Relaxed structures from a DFT study of an O vacancy near the interface of amorphous HfO2 on amorphous InGa3Zn2O8

They can include metastable forms and reference structures, such as a clean host or a free molecule. Learned potentials proposed many of the starting structures, and made any amorphous part.

A periodic cell (Ga30Hf40In10O159Zn20, charge +1, net moment 1 μB), relaxed in HSE06:
259
Lattice="11 0 0 0 11 0 0 0 25.96" pbc="T T T"
O 6.26 8.415 0.031
Ga 0.873 4.848 0.156
O 0.658 1.334 0.394
Ga 1.816 9.378 0.565
O 4.306 0.007 0.671
O 4.535 5.758 0.731
O 10.29 5.863 0.948
O 0.437 8.16 0.879
O 3.447 8.463 0.893
Zn 4.81 1.895 1.03
In 9.788 2.396 1.08
O 7.771 9.954 1.294
O 1.846 5.539 1.628
Zn 7.332 0.824 1.686
O 7.209 5.817 1.709
Zn 7.083 7.99 1.785
In 9.837 9.786 1.818
O 1.106 10.38 1.98
Ga 1.451 1.284 2.125
O 6.331 2.63 2.126
Zn 5.722 4.566 2.071
Ga 4.519 9.768 2.067
O 3.203 2.029 2.246
Ga 0.549 6.792 2.249
O 0.667 3.069 2.334
In 3.503 6.774 2.428
O 8.997 7.764 2.381
O 9.397 0.856 2.492
Ga 8.908 5.708 2.527
Zn 2.592 3.878 2.647
O 9.1 3.76 2.695
O 5.24 8.076 2.857
O 5.806 0.043 2.971
O 1.772 7.852 3.119
O 4.227 4.902 3.342
O 3.386 10.123 3.481
Zn 7.618 2.821 3.621
O 10.655 5.842 3.565
Zn 4.061 0.933 3.748
Ga 10.869 4.027 3.693
Ga 1.57 9.634 3.761
O 1.187 0.853 4.041
O 10.369 9.597 3.958
O 8.255 6.031 4.336
In 9.094 7.947 4.527
Ga 6.783 10.64 4.453
In 10.121 0.693 4.552
O 1.968 4.123 4.622
Ga 5.473 7.907 4.707
O 7.14 8.871 4.652
O 8.047 0.985 4.919
O 3.442 6.87 4.89
O 10.45 2.918 5.097
O 6.64 3.576 5.051
Ga 3.54 5.058 5.138
O 3.789 1.758 5.414
In 1.82 2.205 5.521
Ga 7.228 5.195 5.554
O 1.657 9.291 5.617
O 5.881 6.418 5.672
O 5.949 0.145 5.997
Zn 5.157 2.856 6.127
Ga 2.782 8 6.154
O 4.6 8.673 6.336
O 9.744 7.901 6.488
O 10.674 0.274 6.564
Zn 0.049 9.347 6.692
Ga 7.464 1.055 6.765
O 4.11 4.434 6.798
Ga 10.392 3.434 6.876
Ga 4.672 10.416 7.115
O 1.032 2.716 7.343
O 7.905 5.191 7.295
O 10.477 5.173 7.375
Zn 5.677 7.226 7.383
O 6.348 2.297 7.564
O 9.087 2.318 7.589
Ga 9.094 6.627 7.643
O 2.07 7.382 7.731
O 8.272 10.745 7.833
Ga 9.902 0.583 8.216
O 7.391 7.639 8.247
Zn 0.893 5.908 8.328
O 5.758 10.403 8.632
In 7.705 3.561 8.685
Ga 4.323 4.54 8.715
O 0.263 9.773 8.705
O 4.587 6.494 8.82
Ga 7.386 9.414 8.866
Zn 1.824 2.471 8.991
O 3.785 2.799 9.134
Zn 5.484 1.448 9.164
O 10.171 6.932 9.289
Ga 2.955 7.253 9.421
O 3.598 9.054 9.441
Ga 1.959 9.833 9.488
O 6.047 4.552 9.613
O 2.284 5.486 9.677
O 1.999 0.568 9.986
O 9.879 0.992 10.044
O 7.167 2.003 10.082
Ga 10.53 8.695 10.061
In 6.322 6.59 10.189
O 8.818 9.379 10.183
O 8.843 4.133 10.46
O 1.449 8.153 10.518
O 6.367 8.774 10.493
O 1.171 2.989 10.745
Ga 9.518 5.839 10.714
Ga 4.857 9.867 10.663
O 4.851 0.682 10.82
Ga 8.276 0.884 11.022
Zn 0.46 0.572 11.153
In 3.323 1.948 11.22
O 8.122 6.85 11.185
Ga 1.818 4.696 11.413
Zn 7.155 3.42 11.537
O 3.535 3.978 11.676
O 10.969 5.254 11.651
Ga 7.854 8.803 11.726
O 5.028 6.646 11.812
O 0.015 9.624 11.842
In 10.205 3.138 12.04
O 7.616 10.675 12.24
O 4.38 9.317 12.338
O 8.32 2.079 12.495
Ga 4.696 5.044 12.521
Ga 1.107 8.088 12.497
O 2.057 6.384 12.786
O 2.775 0.939 12.936
O 10.954 1.326 12.852
O 6.202 4.118 12.972
Zn 5.596 8.033 13.156
O 1.295 3.755 13.291
O 10.527 7.391 13.308
O 7.503 8.201 13.39
Zn 10.355 10.442 13.477
Zn 3.435 10.222 13.648
O 9.705 4.205 13.802
Hf 0.235 5.542 13.842
Hf 7.387 0.82 14.102
Hf 1.562 1.982 14.104
O 2.041 8.642 14.076
O 4.271 5.267 14.355
Zn 8.864 7.423 14.521
O 5.712 2.043 14.725
Hf 3.137 6.947 14.699
O 8.898 10.695 14.738
Hf 5.71 4.037 15.047
O 4.87 7.967 14.954
O 0.507 10.807 15.061
O 8.465 2.153 15.332
O 1.632 5.689 15.341
O 6.091 10.628 15.262
O 3.021 2.467 15.496
O 3.269 10.598 15.534
O 7.311 5.067 15.583
O 10.058 5.966 15.58
O 0.4 2.211 15.751
Hf 9.12 4.103 15.805
Hf 9.931 0.865 16.102
Hf 4.588 0.991 16.121
O 7.938 7.89 16.162
Hf 1.537 9.473 16.167
Hf 6.149 8.865 16.415
O 2.67 7.682 16.594
O 10.972 8.113 16.707
O 5.398 3.965 17.031
O 10.942 4.135 17.047
Hf 0.668 6.211 17.07
Hf 1.817 2.998 17.155
O 5.465 7.196 17.535
O 10.107 10.395 17.494
O 5.941 1.219 17.61
O 8.433 4.293 17.713
Hf 9.118 8.505 17.742
Hf 6.837 5.638 17.801
O 9.521 1.85 17.876
O 3.488 1.883 17.885
O 4.928 9.72 17.904
O 7.473 9.708 17.882
O 2.146 10.088 17.906
O 2.163 4.841 17.998
Hf 3.668 8.092 18.427
O 1.042 1.778 18.556
O 8.23 6.857 18.685
Hf 5.274 2.848 18.798
Hf 10.047 3.662 18.899
O 10.749 5.771 18.907
O 1.65 7.52 18.987
Hf 10.073 0.434 19.243
Hf 6.401 10.943 19.203
Hf 2.672 0.501 19.316
O 6.072 4.773 19.417
O 10.129 8.437 19.541
O 3.827 6.458 19.661
O 6.907 2.104 19.801
Hf 1.775 5.632 19.913
O 4.625 0.938 19.981
O 3.265 9.426 20.088
O 8.361 10.807 20.1
O 0.77 10.796 20.18
O 0.729 3.902 20.314
O 8.858 4.534 20.276
O 9.869 2.089 20.449
O 4.194 3.445 20.433
Hf 9.458 6.512 20.44
Hf 0.957 8.777 20.507
O 6.14 9.751 20.912
O 2.371 1.603 21.13
Hf 4.735 5.334 21.166
Hf 7.594 3.272 21.281
O 0.408 6.795 21.269
O 8.056 7.69 21.323
Hf 0.568 2.287 21.513
O 2.658 5.595 21.737
Hf 8.093 9.635 21.787
Hf 4.376 9.057 21.857
O 10.266 9.459 21.924
Hf 4.219 2.012 21.99
O 6.63 4.92 21.974
O 5.284 7.188 22.007
O 2.286 8.442 22.134
O 6.229 2.162 22.522
O 9.126 5.728 22.506
O 4.257 10.972 22.529
O 8.703 2.802 22.917
O 4.24 3.972 22.898
Hf 7.227 6.688 22.942
O 0.496 3.455 23.124
Hf 1.642 6.774 23.061
O 0.433 0.931 23.231
O 7.142 8.731 23.456
O 8.666 10.747 23.472
Hf 10.659 10.148 23.718
Hf 9.683 4.344 23.829
O 3.182 1.715 24.017
O 0.366 8.217 23.982
O 4.268 8.934 24.011
Hf 7.109 2.228 24.412
O 3.101 6.354 24.409
O 0.306 5.792 24.5
O 5.791 5.974 24.461
Hf 3.951 10.871 24.562
O 6.114 0.327 24.721
Hf 1.291 2.162 24.658
Hf 4.146 4.483 24.772
O 8.437 6.723 24.758
O 8.035 3.986 24.999
O 1.956 10.324 24.979
Hf 7.509 9.921 25.116
Hf 4.629 7.462 25.338
O 5.429 3.02 25.426
Hf 10.198 7.364 25.378
O 10.676 3.494 25.526
O 2.336 3.815 25.468
O 9.609 9.427 25.468
Zn 7.228 5.53 25.788
O 8.251 1.364 25.904

A periodic cell (Ga60Hf80In20O319Zn40, charge +2), relaxed in HSE06:
519
Lattice="11 11 0 -11 11 0 0 0 25.96" pbc="T T T"
O -4.724 8.398 0.018
O 6.242 8.424 0.036
Ga 0.88 15.852 0.133
Ga 0.901 4.823 0.199
O 0.708 1.335 0.434
O 0.68 12.359 0.392
Ga -9.195 9.376 0.552
Ga 1.821 9.354 0.569
O 4.522 5.75 0.722
O -6.743 10.993 0.681
O 4.293 10.999 0.664
O 4.526 16.746 0.726
O 0.476 8.108 0.878
O -7.578 8.445 0.887
O 3.458 8.455 0.917
O -0.701 16.856 0.923
O 0.41 19.175 0.897
In -1.206 2.328 1.048
O -0.704 5.835 0.985
Zn 4.798 12.894 0.978
Zn -6.21 12.857 1.1
In -1.207 13.459 1.103
O 7.788 9.917 1.298
O -3.276 9.99 1.316
Zn -3.653 11.892 1.629
O 1.823 16.517 1.631
O 1.861 5.484 1.696
O -3.798 5.811 1.705
Zn 7.316 11.791 1.666
O -3.803 16.841 1.688
Zn -3.928 7.995 1.783
Zn 7.094 7.951 1.761
In -1.181 9.801 1.806
In -1.158 20.737 1.818
O -9.863 10.364 1.997
O 1.099 10.386 1.961
Zn -5.268 15.555 2.021
Ga -6.498 9.769 2.078
Ga 4.513 9.758 2.064
Ga 1.452 12.298 2.12
O -4.691 13.609 2.12
O 6.293 13.628 2.115
Zn 5.698 15.576 2.066
Ga -9.518 12.256 2.177
O 3.196 13.049 2.181
Ga 0.502 17.762 2.246
Ga 0.572 6.758 2.282
O -1.998 7.761 2.344
O 0.719 3.036 2.4
O -1.569 11.849 2.424
O -7.752 12.938 2.427
O 0.622 14.027 2.42
In 3.471 17.763 2.408
O -2.001 18.729 2.399
Ga -2.092 5.724 2.498
In 3.506 6.74 2.468
O 9.422 11.824 2.491
O -2.056 14.727 2.59
Ga -2.124 16.611 2.551
O -1.943 3.724 2.654
Zn 2.616 14.856 2.691
Zn 2.629 3.822 2.813
O -5.77 8.076 2.811
O 5.236 8.066 2.892
O 5.822 11.032 2.927
O -5.248 11.069 2.991
O 1.78 7.872 3.106
O 1.73 18.795 3.157
O 4.298 4.919 3.336
O 4.23 15.933 3.356
O -7.612 10.03 3.541
O 3.404 10.158 3.485
Ga -0.29 3.941 3.625
O -0.314 5.767 3.584
Zn 7.545 13.836 3.603
Zn -3.422 13.851 3.649
O -0.425 16.82 3.561
Ga 1.576 9.658 3.727
Zn 4.056 11.998 3.691
Ga -9.463 9.59 3.77
Zn -6.963 11.818 3.915
Ga 0.161 15.092 3.889
O -0.705 9.643 3.954
O -0.631 20.565 3.96
O -9.792 11.768 4.091
O 1.247 11.756 4.087
O -2.723 6.033 4.31
Ga -4.064 10.692 4.322
O -2.859 17 4.343
Ga 6.777 10.637 4.417
In -1.94 7.976 4.501
In 10.104 11.655 4.542
In -0.815 11.813 4.454
In -1.886 18.873 4.515
O -3.868 8.91 4.561
O 1.899 15.33 4.558
Ga 5.551 7.915 4.709
Ga -5.577 7.966 4.664
O 7.168 8.883 4.713
O 2.448 3.707 4.809
O -2.841 12.066 4.841
O 3.223 6.69 4.914
O 8.021 11.983 4.902
O 3.529 17.938 4.917
O -0.498 2.87 5.087
O -0.706 13.993 5.066
O -4.528 14.515 5.076
O 6.642 14.626 5.056
Ga 3.471 16.089 5.131
Ga 3.759 4.99 5.216
O 3.699 12.978 5.246
Ga -3.783 5.257 5.55
O 5.74 6.351 5.643
O 1.607 9.244 5.566
Ga -3.867 16.131 5.558
O 1.629 20.318 5.642
In 1.812 1.951 5.686
O -5.025 6.579 5.696
O -4.83 11.248 5.869
O 5.842 11.208 5.892
O -7.223 12.101 5.995
In 1.919 12.322 6.03
Ga 2.688 7.909 6.107
Zn 5.111 13.904 6.078
Ga 2.772 19.04 6.149
O 4.536 8.622 6.251
O -6.453 8.854 6.285
Zn -5.929 13.731 6.3
O -1.287 7.936 6.463
O -1.257 18.864 6.477
O 10.671 11.267 6.555
O -0.151 11.358 6.558
Zn 0.021 9.345 6.663
Ga 7.402 12.079 6.723
Ga -3.376 12.154 6.723
Zn 0.022 20.324 6.722
Ga -0.608 3.426 6.849
Ga -6.197 10.619 6.835
Ga -0.543 14.425 6.835
O 4.169 15.536 6.758
O 4.215 4.386 6.931
Ga 4.679 10.336 6.993
O -3.061 5.207 7.275
O -0.468 5.17 7.265
O 2.999 10.999 7.342
O 1.089 13.725 7.319
O -3.159 16.194 7.282
O 0.97 2.626 7.416
Zn 5.596 7.152 7.391
Zn -5.36 7.383 7.371
O -0.563 16.15 7.433
O -1.95 2.332 7.541
O 6.297 13.313 7.53
Ga -1.871 6.625 7.609
O -4.584 13.27 7.592
O -1.879 13.313 7.584
Ga -1.961 17.623 7.639
O 2.005 7.41 7.738
O 2.055 18.417 7.716
O -2.64 10.765 7.79
O 8.214 10.771 7.784
O -3.626 7.694 8.223
O 7.333 7.658 8.184
Ga -1.012 11.594 8.243
Ga 9.851 11.611 8.182
Zn 0.91 5.865 8.312
Zn 0.838 16.973 8.35
O -5.318 10.498 8.441
O 5.684 10.391 8.507
Ga 4.384 15.604 8.649
In -3.301 3.576 8.664
O 0.375 9.859 8.667
In -3.317 14.602 8.705
O 0.238 20.783 8.714
O -6.414 6.563 8.791
Ga 7.3 9.429 8.813
Ga -3.572 9.474 8.811
Ga 4.197 4.585 8.855
O 4.505 6.619 8.888
Ga 2.187 10.376 8.88
Zn 1.811 2.488 9.049
Zn 1.764 13.741 9.047
Zn 5.469 12.451 9.118
O 3.774 13.917 9.122
O -0.814 6.893 9.203
Zn -5.465 12.44 9.193
O -7.22 13.751 9.174
O -0.883 17.983 9.287
O -7.421 9.107 9.426
Ga 2.952 18.295 9.399
Ga 2.813 7.363 9.459
O 2.362 5.391 9.613
O 3.383 9.169 9.582
Ga -9.094 9.819 9.579
O -5.019 15.6 9.637
O 6.077 15.621 9.551
O 2.232 16.577 9.69
O 1.955 11.828 9.946
Ga -0.284 8.711 10.022
O -9.002 11.562 10.022
O 9.849 12.01 10.008
In -4.625 6.657 10.111
O -2.055 9.342 10.112
O 8.725 9.445 10.139
O -1.066 12.015 10.06
O -3.807 13.044 10.111
O 7.137 13.03 10.064
Ga -0.56 19.745 10.056
In 6.237 6.631 10.215
O -2.153 4.152 10.437
O -4.575 8.909 10.406
O 6.276 8.824 10.453
O -2.184 15.188 10.462
O 1.441 19.178 10.534
O 1.299 7.799 10.599
Ga -1.446 5.859 10.67
Ga -6.161 9.86 10.676
Ga 4.737 9.866 10.717
O 4.791 11.681 10.725
Ga -1.532 16.892 10.729
O 1.15 2.989 10.785
O -6.103 11.662 10.835
O 1.079 14.196 10.771
Ga -2.663 11.941 11.028
Ga 8.249 11.905 10.995
Zn 0.423 0.622 11.132
O -2.846 6.878 11.136
Zn 0.528 11.495 11.172
In -7.639 12.931 11.231
In 3.348 13.035 11.176
O -2.935 17.921 11.15
Ga 1.826 4.703 11.431
Ga 1.805 15.844 11.444
Zn 7.207 14.459 11.542
Zn -3.8 14.46 11.581
O 3.545 3.975 11.678
O -0.029 5.246 11.655
Ga -3.053 8.834 11.654
Ga 7.767 8.862 11.69
O 3.512 15.05 11.677
O -0.088 16.39 11.705
O -5.886 6.677 11.763
O 0.118 9.63 11.848
O -0.054 20.627 11.798
O 5.012 6.665 11.887
In -0.735 14.17 12.045
In -0.778 3.144 12.059
O -3.291 10.695 12.212
O 7.551 10.72 12.221
O -6.598 9.288 12.34
O 4.406 9.36 12.419
Ga 1.125 8.03 12.494
O -2.625 13.115 12.508
O 8.348 13.087 12.471
Ga 4.739 16.083 12.475
Ga 1.087 19.118 12.492
Ga 4.692 5.04 12.551
O 2.079 6.311 12.826
O 2.044 17.422 12.767
O -0.032 1.308 12.863
O -8.182 11.934 12.947
O 2.838 12.019 12.912
O 0.036 12.342 12.859
O -4.796 15.121 13
O 6.189 15.095 12.962
Zn -5.331 8.037 13.147
Zn 5.593 8.048 13.217
O 1.282 3.726 13.318
O -0.449 7.383 13.341
O -3.435 8.238 13.322
O 1.292 14.835 13.317
O 7.495 8.258 13.369
O -0.464 18.48 13.4
Zn -0.601 10.444 13.465
Zn 10.349 10.435 13.469
Zn -7.532 10.209 13.653
Zn 3.379 10.26 13.659
O -1.309 4.205 13.806
O -1.291 15.218 13.818
Hf 0.236 5.524 13.862
Hf 0.201 16.592 13.871
O 2.058 19.666 14.049
Hf 1.584 1.956 14.117
O 2.071 8.604 14.078
Hf -3.576 11.824 14.099
Hf 7.384 11.813 14.1
Hf 1.634 13.072 14.081
O 4.276 16.308 14.306
O 4.264 5.236 14.384
Zn -2.102 7.479 14.502
Zn -2.128 18.54 14.513
Hf 3.144 6.917 14.723
O -2.085 10.694 14.724
O 8.891 10.681 14.729
O -5.26 13.036 14.738
O 5.733 13.037 14.723
Hf 3.15 17.979 14.68
O -6.102 7.98 14.929
O 4.877 7.938 15.003
Hf 5.652 15.028 15.044
O 0.471 10.701 15.086
O -10.507 10.773 15.054
Hf -5.297 15.02 15.075
O -4.889 10.626 15.256
O 6.097 10.621 15.277
O -2.493 13.145 15.334
O 8.486 13.14 15.322
O 1.637 16.738 15.334
O 1.631 5.664 15.362
O -7.727 10.602 15.534
O 3.243 10.637 15.54
O -7.951 13.469 15.501
O 3.1 13.544 15.486
O -3.732 5.046 15.579
O -0.948 5.952 15.596
O -3.704 16.061 15.617
O -0.946 16.966 15.619
O 0.442 2.156 15.777
Hf -1.915 4.107 15.797
O 0.508 13.123 15.758
Hf -1.892 15.111 15.813
O -3.05 7.908 16.134
Hf -1.032 11.839 16.097
Hf 9.932 11.849 16.101
Hf -6.4 11.982 16.124
Hf 4.609 11.987 16.124
Hf 1.549 9.436 16.177
Hf -9.458 9.47 16.174
O -3.05 18.907 16.155
Hf -4.844 8.866 16.413
Hf 6.15 8.855 16.44
O 2.68 7.651 16.616
O 2.708 18.711 16.579
O -0.022 8.089 16.727
O -0.012 19.105 16.724
O -0.068 4.106 17.038
O 5.383 14.952 17.035
O -0.047 15.093 17.025
Hf 0.657 6.184 17.076
O -5.608 14.952 17.06
Hf 0.666 17.193 17.074
Hf 1.824 2.982 17.164
Hf 1.849 13.978 17.161
O -5.529 7.187 17.522
O -0.911 10.376 17.5
O 10.094 10.384 17.5
O 5.485 7.183 17.571
O -5.06 12.202 17.621
O 5.961 12.209 17.615
O -2.579 4.278 17.71
Hf -1.881 8.488 17.742
O -2.56 15.268 17.73
Hf -1.875 19.49 17.75
Hf -4.174 5.62 17.799
Hf -4.163 16.609 17.828
O -1.479 1.836 17.878
O -6.073 9.711 17.901
O -3.533 9.684 17.898
O 4.92 9.714 17.908
O 7.471 9.681 17.909
O -8.871 10.103 17.908
O 2.145 10.054 17.922
O -1.447 12.829 17.873
O 3.504 12.848 17.874
O -7.517 12.865 17.893
O 2.152 4.821 18.012
O 2.168 15.831 17.99
Hf -7.32 8.077 18.424
Hf 3.672 8.072 18.445
O 1.034 1.784 18.584
O 1.073 12.767 18.574
O -2.774 6.841 18.674
O -2.76 17.834 18.684
Hf -5.733 13.823 18.815
Hf 5.284 13.833 18.804
Hf -0.954 3.648 18.892
O -0.254 5.753 18.908
Hf -0.936 14.637 18.898
O -0.245 16.742 18.906
O 1.656 7.506 19.01
O 1.659 18.501 18.976
Hf -4.599 10.925 19.214
Hf 6.41 10.933 19.212
Hf -0.929 11.409 19.247
Hf 10.079 11.432 19.247
Hf -8.338 11.496 19.33
Hf 2.68 11.477 19.314
O 6.066 15.763 19.416
O -0.872 8.424 19.548
O -4.906 15.731 19.451
O -0.864 19.411 19.545
O 3.83 6.426 19.668
O 3.837 17.445 19.658
O -4.095 13.075 19.807
O 6.916 13.096 19.811
Hf 1.776 5.619 19.924
Hf 1.785 16.612 19.912
O -6.383 11.926 19.993
O 4.636 11.928 19.982
O -7.734 9.411 20.082
O 3.273 9.407 20.103
O -2.64 10.789 20.11
O 8.369 10.799 20.106
O -10.231 10.775 20.183
O 0.772 10.784 20.187
O 0.713 3.902 20.333
O -2.15 4.524 20.261
O 0.749 14.88 20.313
O -2.122 15.511 20.29
Hf -1.54 6.495 20.438
O -1.119 13.068 20.441
O -6.818 14.433 20.443
O 4.188 14.431 20.426
Hf -1.536 17.493 20.445
O -1.144 2.085 20.462
Hf 0.956 8.763 20.518
Hf 0.964 19.759 20.498
O -4.859 9.737 20.926
O 6.143 9.738 20.911
O -8.648 12.599 21.147
O 2.39 12.569 21.136
Hf 4.729 5.317 21.189
Hf 4.746 16.318 21.16
O 0.404 6.782 21.276
O -2.942 7.672 21.325
Hf -3.422 14.268 21.272
Hf 7.623 14.253 21.289
O 0.417 17.776 21.264
O -2.941 18.675 21.322
Hf 0.553 2.298 21.535
Hf 0.583 13.252 21.498
O 2.669 16.584 21.734
O 2.653 5.583 21.751
Hf -2.898 9.616 21.796
Hf 8.095 9.622 21.785
Hf -6.626 9.041 21.856
Hf 4.382 9.043 21.867
O -0.73 9.451 21.934
O -0.731 20.438 21.927
O -4.36 4.9 21.974
O -5.709 7.173 22.011
O 5.284 7.175 22.008
Hf -6.792 13.002 21.998
Hf 4.231 12.994 21.986
O -4.372 15.911 21.992
O 2.281 8.428 22.149
O 2.29 19.43 22.127
O -1.864 5.698 22.493
O -6.757 10.957 22.529
O 4.273 10.959 22.535
O -4.783 13.15 22.523
O 6.244 13.143 22.522
O -1.872 16.728 22.519
O -2.284 2.801 22.941
Hf -3.763 6.666 22.941
O -2.308 13.784 22.899
O -6.76 14.964 22.912
O 4.249 14.955 22.886
Hf -3.776 17.685 22.945
Hf 1.635 6.76 23.074
O 0.499 14.431 23.103
Hf 1.648 17.762 23.055
O 0.418 0.935 23.248
O 0.495 3.461 23.152
O 0.439 11.91 23.23
O 7.121 8.734 23.444
O -3.828 8.703 23.476
O -2.328 10.724 23.487
O 8.665 10.739 23.465
Hf -0.339 10.134 23.733
Hf -0.334 21.137 23.714
Hf -1.305 15.31 23.8
Hf -1.32 4.358 23.869
O 0.338 8.192 23.988
O -6.73 8.924 24.014
O 4.257 8.916 24.015
O -7.819 12.706 24.017
O 3.188 12.699 24.019
O 0.391 19.212 23.99
O 3.096 6.344 24.416
Hf -3.906 13.236 24.414
Hf 7.118 13.2 24.404
O 3.111 17.347 24.401
O 0.322 5.777 24.546
O -5.203 5.96 24.462
O 5.793 5.973 24.466
O 0.306 16.783 24.473
Hf -7.053 10.862 24.559
Hf 3.943 10.851 24.563
Hf 1.299 2.152 24.671
O -4.905 11.317 24.73
O 6.116 11.313 24.733
Hf 1.295 13.156 24.651
Hf 4.152 4.475 24.793
O -2.527 6.629 24.75
Hf 4.149 15.474 24.756
O -2.578 17.778 24.763
O -2.952 3.937 25.044
O -9.061 10.325 24.968
O 1.944 10.295 24.977
O -2.967 14.998 24.968
Hf -3.496 9.928 25.124
Hf 7.514 9.902 25.11
Hf 4.622 7.449 25.349
Hf -6.366 7.452 25.338
Hf -0.798 7.346 25.408
O 5.438 14.013 25.403
O 2.338 14.819 25.442
Hf -0.796 18.353 25.366
O 2.35 3.793 25.493
O -1.397 9.409 25.507
O -5.581 14.004 25.453
O -0.317 14.495 25.508
O -1.384 20.423 25.453
O -0.309 3.478 25.556
Zn -3.783 5.491 25.789
Zn -3.747 16.537 25.775
O 8.253 12.312 25.906
O -2.735 12.369 25.861
